Relaxed structures: amorphous Hf88Zr7Si5 oxide

A learned potential made each cell by melting and quenching, and DFT then relaxed it at 0 K.

A cell of the glass, with its volume free (Hf29O66Si2Zr2), relaxed in r2SCAN+rVV10:
99
Lattice="10.6579 0 0 0 10.6579 0 0 0 10.6579" pbc="T T T"
O 0.006 4.905 0.113
O 9.59 7.798 0.079
O 3.113 5.551 0.3
O 7.763 5.98 0.299
O 5.253 6.809 0.419
O 1.656 8.85 0.494
Hf 2.56 0.068 0.715
Hf 8.815 9.83 0.654
Hf 5.229 2.266 0.782
Hf 9.311 2.437 0.919
O 5.646 4.227 0.901
Hf 9.546 6.136 1.314
O 10.228 0.591 1.531
Zr 1.736 4.647 1.455
O 3.654 1.551 1.741
O 6.82 1.952 1.838
Hf 6.435 5.855 1.82
O 0.632 2.974 1.996
O 8.911 4.272 2.025
O 3.666 8.51 1.972
O 0.855 6.38 2.085
O 7.922 9.886 2.409
Hf 1.64 8.273 2.513
O 8.097 6.953 2.577
O 1.921 10.562 2.748
O 3.103 4.625 2.953
O 5.254 10.381 3.15
Hf 0.398 1.373 3.247
O 8.887 1.896 3.312
O 10.556 8.665 3.303
Hf 7.075 0.655 3.362
O 5.442 6.832 3.425
O 6.911 4.863 3.737
Zr 3.687 1.079 3.853
O 2.77 7.479 3.929
Hf 8.678 3.907 4.001
Hf 4.638 8.656 3.961
O 2.074 2.121 4.384
O 5.354 2.068 4.388
Hf 3.553 5.763 4.484
Hf 7.44 6.824 4.487
O 10.331 0.125 4.717
O 9.3 5.681 4.727
Si 10.54 9.156 4.846
O 10.439 2.807 4.914
O 6.462 8.514 5.138
O 3.588 10.14 5.092
O 7.682 0.243 5.302
O 9.264 8.267 5.44
O 7.708 2.99 5.607
O 2.145 5.145 5.646
O 1.244 8.934 5.65
O 5.134 5.256 5.775
Hf 9.161 1.471 5.886
Hf 5.674 3.32 5.937
Hf 1.483 3.35 6.025
O 4.006 7.706 5.983
O 3.653 2.918 6.49
O 7.512 6.419 6.494
Hf 9.647 6.262 6.702
Hf 7.946 9.362 6.709
Hf 2.9 9.24 6.801
O 10.386 4.383 6.867
O 9.652 10.558 7.124
Hf 5.379 6.809 7.199
O 1.554 1.804 7.369
O 0.907 6.818 7.446
O 4.139 0.079 7.721
O 5.923 2.822 7.834
O 7.112 0.138 7.94
O 9.283 2.2 7.861
O 6.58 8.343 7.883
O 9.199 8.104 8.034
O 3.674 5.757 8.123
O 1.48 9.628 8.208
Hf 3.52 1.91 8.258
Si 2.032 5.914 8.299
O 1.552 4.395 8.545
Hf 0.266 0.792 8.624
O 9.112 5.723 8.625
O 4.234 8.235 8.63
O 6.203 5.856 8.789
Hf 7.442 1.929 8.898
Hf 10.121 3.993 8.915
Hf 5.613 9.844 9.07
Hf 0.326 8.276 9.156
Hf 7.771 7.165 9.335
O 1.921 7.028 9.539
O 2.22 1.058 9.726
O 4.037 3.134 9.831
O 10.288 10.036 9.849
O 5.707 1.15 9.867
Hf 4.711 5.015 9.883
O 10.641 2.3 10.011
O 8.296 3.409 9.994
O 7.192 8.993 10.253
O 8.266 0.926 10.514
Hf 3.561 7.84 10.647
O 4.153 9.857 10.56

A cell of the glass, with its volume free (Hf29O66SiZr3), relaxed in r2SCAN+rVV10:
99
Lattice="10.723 0 0 0 10.723 0 0 0 10.723" pbc="T T T"
O 9.516 5.834 0.078
O 4.535 7.097 0.089
Hf 6.58 0.49 0.445
Zr 1.27 1.044 0.605
O 5.012 2.037 0.631
Hf 3.673 9.332 0.605
Zr 9.184 3.915 0.839
O 4.713 4.613 0.846
O 2.131 5.038 0.761
O 7.764 2.368 1
Hf 8.125 7.152 1.042
O 2.032 8.005 0.961
O 7.416 5.094 1.124
O 10.361 10.411 1.278
O 0.026 2.593 1.588
O 2.627 2.571 1.573
Hf 6.203 3.48 1.641
O 2.593 10.71 1.823
O 7.654 9.547 1.861
Hf 4.911 6.281 2
O 5.211 10.519 2.037
O 6.6 7.276 2.4
O 4.173 8.239 2.414
Hf 3.896 1.318 2.687
Hf 2.045 4.431 2.731
O 9.278 7.59 2.679
O 9.364 4.34 2.9
Hf 2.039 7.666 2.937
Hf 9.485 9.665 3.061
O 5.857 2.135 3.176
O 5.768 4.763 3.19
O 3.296 5.925 3.166
O 0.763 6.096 3.163
Zr 6.065 9.033 3.25
O 0.727 9.14 3.287
O 8.908 0.897 3.401
Hf 10.202 2.486 3.559
O 3.483 3.204 3.845
Hf 9.441 6.037 4.043
O 0.784 1.143 4.332
O 1.028 3.609 4.29
O 3.272 0.648 4.454
O 2.795 8.592 4.579
Hf 5.333 3.462 4.698
O 7.309 9.932 4.661
O 5.454 7.756 4.964
O 8.23 7.469 5.116
Hf 1.407 10.061 5.091
Hf 7.928 1.106 5.228
O 9.027 2.769 5.191
O 7.859 5.016 5.189
O 10.012 9.741 5.158
Hf 2.232 2.288 5.437
O 10.415 5.837 5.732
O 6.262 1.954 5.792
O 5.26 5.06 5.912
Hf 3.823 7.866 6.149
Hf 6.723 6.471 6.179
O 4.09 2.918 6.318
Hf 8.473 9.036 6.364
O 2.584 6.245 6.451
O 1.868 0.64 6.693
Hf 8.973 4.214 6.748
O 1.767 8.761 6.834
O 8.378 0.308 7.04
O 1.883 3.665 6.957
Hf 0.776 6.928 7.089
Hf 3.714 4.713 7.31
O 10.211 2.528 7.439
O 6.96 8.255 7.441
O 4.471 9.268 7.356
O 9.777 8.031 7.5
O 7.682 3.012 7.716
O 7.915 5.762 7.71
O 4.858 6.626 7.688
Hf 5.624 2.154 7.818
O 10.341 5.205 8.126
Hf 2.853 10.271 8.172
O 4.188 0.957 8.272
Hf 0.718 3.546 8.592
Hf 8.775 1.546 8.726
O 4.759 3.676 8.806
Hf 9.151 6.787 9.018
Hf 5.503 8.063 8.999
O 2.604 4.926 9.08
O 0.832 7.082 9.081
O 6.724 1.401 9.315
O 3.29 8.426 9.329
O 10.648 0.237 9.555
O 1.82 2.428 9.849
O 9.747 3.019 9.837
O 7.252 7.32 9.931
O 2.522 10.615 10.144
Hf 2.414 6.704 10.185
O 8.326 10.703 10.204
O 5.466 9.721 10.29
Hf 3.468 3.487 10.498
O 9.521 8.396 10.464
Si 9.748 9.992 10.526

A cell of the glass, with its volume free (Hf29O66Si2Zr2), relaxed in r2SCAN+rVV10:
99
Lattice="10.7297 0 0 0 10.7297 0 0 0 10.7297" pbc="T T T"
Hf 3.262 2.714 0.007
Hf 6.254 3.72 0.267
Hf 9.175 1.392 0.387
Hf 6.905 6.76 0.412
O 2.829 7.218 0.373
Hf 4.169 8.653 0.413
O 2.403 9.826 0.603
O 4.393 4.295 0.82
O 1.406 2.382 1.055
O 10.698 0.165 1.182
O 7.591 4.942 1.354
Hf 2.867 5.516 1.405
O 8.45 7.406 1.433
O 9.696 3.307 1.468
O 3.669 1.493 1.629
Zr 9.615 9.119 1.626
O 0.88 4.928 1.692
Hf 9.721 5.864 1.691
O 5.468 7.018 1.862
Hf 1.843 0.444 1.954
O 4.645 9.699 1.996
O 0.19 7.462 2.09
O 6.121 2.998 2.225
O 8.202 1.403 2.29
O 7.803 9.587 2.431
Hf 0.555 3.227 3.046
Hf 8.022 3.504 3.033
O 3.09 3.813 3.008
Si 7.621 0.207 3.249
O 2.728 6.452 3.223
Hf 4.552 2.317 3.269
O 2.15 9.585 3.369
O 6.022 0.493 3.495
O 9.414 5.096 3.511
O 10.322 9.536 3.514
Si 4.781 10.104 3.536
O 1.34 1.457 3.666
Zr 1.193 7.824 3.833
Hf 5.855 7.059 3.887
O 9.641 2.646 4.128
O 7.046 5.145 4.134
O 3.783 0.543 4.164
O 4.992 8.783 4.414
O 7.165 2.633 4.683
O 1.029 4.317 4.652
O 7.559 7.766 4.67
O 8.271 0.088 4.766
Hf 3.043 4.95 4.751
O 10.139 7.389 4.783
O 4.825 5.835 5.076
Hf 1.903 0.047 5.158
O 4.408 3.193 5.17
Hf 8.613 6.186 5.158
Hf 9.666 9.322 5.471
O 1.946 6.564 5.615
O 1.06 8.984 5.698
Hf 8.841 1.833 5.859
Hf 6.238 4.082 5.862
O 10.566 0.424 6.079
O 2.164 1.539 6.479
O 3.306 9.736 6.453
Hf 0.591 4.632 6.673
O 7.101 5.798 6.682
O 2.619 4.338 6.758
O 10.377 2.896 6.852
O 9.746 5.89 6.857
Hf 2.526 7.909 6.924
O 7.623 2.995 7.041
O 4.986 1.063 7.269
Hf 3.656 2.665 7.302
O 9.374 8.619 7.399
O 4.349 7.363 7.536
O 6.56 8.691 7.467
O 8.273 0.611 7.636
O 5.314 3.743 7.629
Hf 4.873 9.776 7.821
Hf 0.664 1.422 7.929
Hf 6.17 6.771 8.157
Hf 6.593 1.825 8.41
O 1.226 7.536 8.37
O 0.484 4.925 8.646
Hf 8.038 9.568 8.68
O 0.713 10.391 8.708
Hf 9.999 6.775 8.772
O 2.387 2.219 8.905
O 6.258 10.623 9.117
O 3.483 9.284 9.191
O 8.004 7.343 9.251
O 10.382 2.191 9.632
O 5.058 2.422 9.827
O 6.297 5.358 9.761
Hf 1.387 8.987 9.825
O 5.69 7.965 10.026
O 7.613 2.395 10.178
O 10.375 8.205 10.328
Hf 0.348 3.942 10.442
O 2.281 4.453 10.419
O 9.719 5.504 10.437
O 8.619 10.287 10.53

A cell of the glass, with its volume free (Hf29O66Si2Zr2), relaxed in r2SCAN+rVV10:
99
Lattice="10.6701 0 0 0 10.6701 0 0 0 10.6701" pbc="T T T"
O 7.837 0.45 0.015
O 8.052 8.232 0.05
Hf 2.017 5.582 0.175
O 10.263 9.826 0.184
Zr 1.592 9.588 0.35
O 9.815 2.59 0.535
O 1.612 3.484 0.582
Hf 5.703 4.94 0.685
Hf 6.001 8.12 0.668
Hf 3.282 2.062 0.752
O 2.044 7.649 0.78
O 0.186 5.605 0.979
Hf 8.98 6.505 1.12
O 5.27 1.735 1.221
O 2.912 0.091 1.406
Hf 8.574 9.784 1.445
O 7.247 3.364 1.46
O 6.905 6.326 1.519
O 3.01 5.618 1.956
O 4.52 7.843 1.984
Hf 10.468 3.787 2.159
O 9.562 8.1 2.245
Si 6.048 2.624 2.299
O 6.836 9.013 2.388
O 5.093 3.977 2.473
O 9.057 5.236 2.698
O 1.391 9.242 2.742
O 3.018 2.238 2.789
Hf 2.641 7.547 2.779
O 9.293 10.569 3.064
O 1.295 4.067 3.315
Hf 2.587 0.267 3.434
O 9.364 2.661 3.353
Hf 3.215 4.27 3.548
O 6.514 1.778 3.602
Hf 5.585 7.974 3.728
O 1.158 6.947 4.098
O 3.621 8.92 4.114
Hf 10.355 8.915 4.07
O 4.372 6.237 4.234
Hf 8.527 1.266 4.389
O 0.915 0.542 4.452
Hf 8.581 5.463 4.625
O 6.874 6.734 4.679
O 4.057 0.634 4.752
O 7.135 4.137 4.932
O 4.419 3.628 5.045
O 9.138 7.491 4.972
O 10.374 4.888 5.128
Si 0.952 5.84 5.267
O 6.02 9.213 5.294
Hf 5.391 1.959 5.474
O 2.319 4.96 5.51
O 9.075 10.059 5.473
Hf 5.605 5.289 5.708
O 0.659 8.909 5.832
O 7.2 1.37 5.995
O 9.569 1.988 6.036
Hf 4.107 9.639 6.088
Hf 7.717 8.378 6.217
Hf 0.204 0.396 6.347
O 3.215 7.851 6.804
O 2.307 10.422 6.753
O 0.83 6.37 6.871
O 5.995 3.474 6.964
O 8.587 4.881 6.974
O 6.151 6.919 7.007
Hf 8.056 2.92 7.106
O 4.703 0.875 7.185
O 4.393 5.228 7.527
Hf 2.398 4.918 7.568
Hf 1.385 8.377 7.637
O 8.741 7.52 7.717
O 0.886 1.714 7.829
O 5.014 9.168 7.865
O 3.019 3.049 8.031
O 7.624 9.754 7.957
O 10.592 9.936 8.026
Hf 2.711 0.916 8.342
Hf 9.724 5.848 8.337
Hf 4.596 7.203 8.263
O 6.819 1.904 8.675
Hf 5.012 3.214 8.722
Hf 6.001 0.01 8.8
O 9.195 2.822 8.797
O 0.789 4.61 8.927
O 2.687 6.401 8.993
O 0.101 7.576 9.134
Zr 9.207 9.031 9.091
O 2.387 9.518 9.163
O 4.326 1.428 9.587
Hf 0.433 2.706 9.624
O 6.538 4.04 9.81
O 8.787 5.596 9.999
O 5.248 6.635 10.133
O 1.753 1.203 10.18
Hf 7.921 2.438 10.401
O 3.987 4.083 10.447
O 5.439 9.658 10.358

A cell of the glass, with its volume free (Hf29O66SiZr3), relaxed in r2SCAN+rVV10:
99
Lattice="10.7391 0 0 0 10.7391 0 0 0 10.7391" pbc="T T T"
Hf 1.977 0.236 0.05
O 9.035 2.121 0.135
Hf 7.269 9.624 0.066
O 8.592 5.362 0.214
O 2.864 9.221 0.196
Hf 10.564 5.978 0.406
O 1.183 7.355 0.426
O 5.346 10.152 0.358
O 4.446 3.484 0.535
O 7.473 7.679 0.603
O 3.05 5.281 0.965
Hf 2.047 3.432 1.079
O 3.313 1.243 1.162
Zr 2.871 7.406 1.36
Hf 9.883 0.915 1.461
O 8.388 10.214 1.65
O 0.899 10.396 1.748
O 5.907 1.56 1.754
O 0.595 2.272 1.835
Hf 7.899 5.969 2.027
O 6.635 4.342 2.053
O 9.735 6.826 2.05
O 0.491 4.783 2.195
Hf 4.617 4.525 2.402
Hf 4.536 10.684 2.378
O 8.83 2.352 2.667
O 4.469 6.471 2.729
O 3.631 8.932 2.702
O 2.965 3.479 2.98
O 6.127 9.493 2.988
Hf 6.919 2.481 3.133
O 1.455 7.462 3.141
Hf 0.578 9.261 3.317
Hf 10.402 3.358 3.476
O 7.079 7.072 3.515
O 9.829 0.157 3.687
O 8.945 5.018 3.669
Hf 8.013 9.768 3.77
Hf 10.689 6.304 3.853
Zr 5.124 7.93 3.975
O 9.628 8.381 3.958
O 4.344 0.801 4.079
O 5.503 3.642 4.138
O 7.083 0.811 4.385
O 1.012 2.026 4.416
O 0.803 4.625 4.726
Hf 2.418 3.375 4.997
O 1.241 10.044 4.967
O 3.459 5.049 5.339
O 9.451 2.514 5.442
O 3.787 8.413 5.426
O 7.165 8.751 5.395
Hf 10.553 0.815 5.516
Zr 7.772 6.653 5.457
O 5.509 6.465 5.589
Hf 5.376 1 5.787
O 9.798 6.562 5.755
Hf 5.38 4.309 6.109
O 1.599 7.34 6.115
O 4.046 2.62 6.196
O 7.386 4.862 6.268
O 6.546 2.558 6.418
Hf 3.483 6.673 6.548
Hf 2.207 9.389 6.611
O 9.178 10.285 6.592
O 3.551 0.191 6.678
O 1.712 2.988 6.986
Hf 8.393 3.286 7.011
O 6.047 10.566 7.229
O 1.03 0.479 7.289
Hf 7.468 9.29 7.385
Hf 0.104 6.757 7.481
O 7.864 7.258 7.499
O 9.927 4.544 7.662
O 4.464 5.285 7.776
Hf 3.059 1.727 7.892
O 0.551 8.756 7.918
O 3.386 8.271 7.954
O 1.678 5.597 8.096
O 9.207 1.605 8.29
Hf 10.243 10.411 8.443
Hf 0.803 3.864 8.52
O 4.501 2.761 8.897
O 7.596 3.394 8.884
O 6.321 8.525 9.148
O 8.562 9.576 9.201
O 9.866 6.774 9.307
O 3.631 0.287 9.366
Si 8.175 2.06 9.546
Hf 4.342 8.919 9.548
Hf 7.765 6.672 9.559
O 1.884 2.226 9.694
Hf 4.41 5.077 9.796
O 6.936 1.008 9.887
O 6.231 5.48 9.868
O 0.014 0.218 10.281
O 4.155 7.089 10.376
Hf 5.015 1.61 10.493
O 0.804 4.353 10.455

A cell of the glass, with its volume free (Hf29O66Si2Zr2), relaxed in r2SCAN+rVV10:
99
Lattice="10.6881 0 0 0 10.6881 0 0 0 10.6881" pbc="T T T"
Hf 3.195 0.732 0.137
O 7.773 7.395 0.217
O 2.235 4.637 0.32
O 10.685 6.996 0.283
Hf 5.615 3.301 0.465
Hf 7.122 0.429 0.758
Hf 0.158 1.868 0.753
O 5.045 0.252 1.039
O 7.689 4.137 1.197
Hf 6.626 6.071 1.212
Zr 9.477 8.302 1.219
O 4.851 4.946 1.277
O 1.637 0.483 1.443
O 3.904 2.47 1.43
O 7.873 9.626 1.81
O 6.616 2.023 2.099
O 1.26 3.004 2.058
O 3.015 6.311 2.161
O 9.528 2.173 2.321
Hf 2.908 4.253 2.271
O 0.162 9.108 2.344
O 5.53 7.475 2.482
O 3.213 8.868 2.845
O 8.528 7.255 2.948
Hf 4.866 1.204 2.976
Si 3.889 7.398 2.987
Hf 7.998 3.29 3.069
Hf 1.689 10.083 3.223
O 6.689 5.167 3.3
Hf 6.964 8.58 3.439
O 5.796 10.167 3.475
O 9.567 4.453 3.688
Hf 0.263 2.89 3.82
O 4.577 3.632 3.908
O 3.174 0.928 4.016
O 0.566 0.942 4.085
O 1.934 4.13 4.121
O 4.005 6.875 4.49
Si 5.838 4.49 4.561
Hf 9.459 6.322 4.569
O 8.185 9.888 4.635
O 5.668 1.479 4.814
O 9.028 1.899 4.884
O 0.766 9.338 4.934
O 7.133 3.528 4.993
O 0.664 6.325 4.966
Hf 9.904 10.668 5.251
O 6.124 8.417 5.389
Hf 6.42 10.464 5.562
Hf 3.796 1.816 5.822
O 5.522 5.345 5.924
O 0.163 3.305 5.97
Hf 1.674 4.824 6.046
O 9.498 7.785 5.969
O 8.849 5.27 6.221
O 3.168 8.841 6.225
Hf 8.782 3.218 6.412
Hf 4.516 7.287 6.405
Zr 1.199 7.969 6.373
O 2.708 3.263 6.604
O 2.556 6.472 6.67
O 4.859 0.264 6.804
O 2.356 0.896 7.011
O 5.132 2.853 7.067
O 10.17 0.21 7.189
O 7.478 0.575 7.21
Hf 8.925 6.796 7.684
Hf 1.09 2.345 7.843
O 7.391 3.34 7.935
Hf 3.335 9.983 7.943
Hf 5.747 4.674 7.981
O 6.893 6.569 7.97
O 1.393 9.272 7.953
O 4.956 8.655 8.096
Hf 5.958 1.499 8.221
O 9.7 2.528 8.213
O 1.165 4.379 8.157
O 4.366 6.05 8.228
O 0.199 7.103 8.219
O 8.353 8.654 8.326
Hf 8.951 10.533 8.758
O 4.256 0.886 9.133
O 9.26 5.281 9.068
Hf 6.491 8.106 9.277
O 4.5 3.782 9.521
O 2.229 6.799 9.696
Hf 1.094 8.424 9.72
O 6.94 10.182 9.68
O 1.513 1.702 9.759
Hf 8.483 3.586 9.777
Hf 0.604 5.342 9.845
O 6.768 2.076 10.04
O 6.662 4.818 9.952
O 2.754 9.625 10.023
Hf 3.805 5.743 10.169
O 10.086 9.504 10.194
O 9.01 1.157 10.529
O 5.281 7.101 10.591
O 10.339 3.668 10.673
